Relaxed crystal structures

YPtSb (F-43m), relaxed in r2SCANh:
{"group": "F-43m", "cell": {"a": 6.57}, "sites": [["Y", "4a", 0, 0, 0], ["Pt", "4c", 0.25, 0.25, 0.25], ["Sb", "4b", 0.5, 0.5, 0.5]]}

TmNiSb (F-43m), relaxed in r2SCAN+rVV10:
{"group": "F-43m", "cell": {"a": 6.228}, "sites": [["Tm", "4a", 0, 0, 0], ["Ni", "4c", 0.25, 0.25, 0.25], ["Sb", "4b", 0.5, 0.5, 0.5]]}

MgAgSb (I-4c2), relaxed in r2SCAN+rVV10:
{"group": "I-4c2", "cell": {"a": 9.196, "c": 12.537}, "sites": [["Mg", "16i", 0.0281, 0.2796, 0.1141], ["Ag", "4a", 0, 0, 0.25], ["Ag", "4b", 0, 0, 0], ["Ag", "8e", 0.2805, 0.2805, 0.25], ["Sb", "16i", 0.0269, 0.2671, 0.3834]]}

PtSbP (Pbca), no spin, relaxed in r2SCAN+rVV10:
{"group": "Pbca", "cell": {"a": 6.104, "b": 6.209, "c": 12.25}, "sites": [["Pt", "8c", 0.0166, 0.1807, 0.1166], ["P", "8c", 0.1269, 0.6785, 0.5665], ["Sb", "8c", 0.1135, 0.074, 0.3237]]}

NaMgSb (P4/nmm), relaxed in r2SCAN+rVV10:
{"group": "P4/nmm", "origin": 2, "cell": {"a": 4.612, "c": 7.598}, "sites": [["Na", "2c", 0.25, 0.25, 0.358], ["Mg", "2a", 0.75, 0.25, 0], ["Sb", "2c", 0.25, 0.25, 0.7731]]}

LiMgSb (P63mc), relaxed in r2SCAN+rVV10:
{"group": "P6_3mc", "cell": {"a": 4.641, "c": 7.719}, "sites": [["Li", "2a", 0, 0, 0], ["Mg", "2b", "1/3", "2/3", 0.2582], ["Sb", "2b", "1/3", "2/3", 0.8862]]}
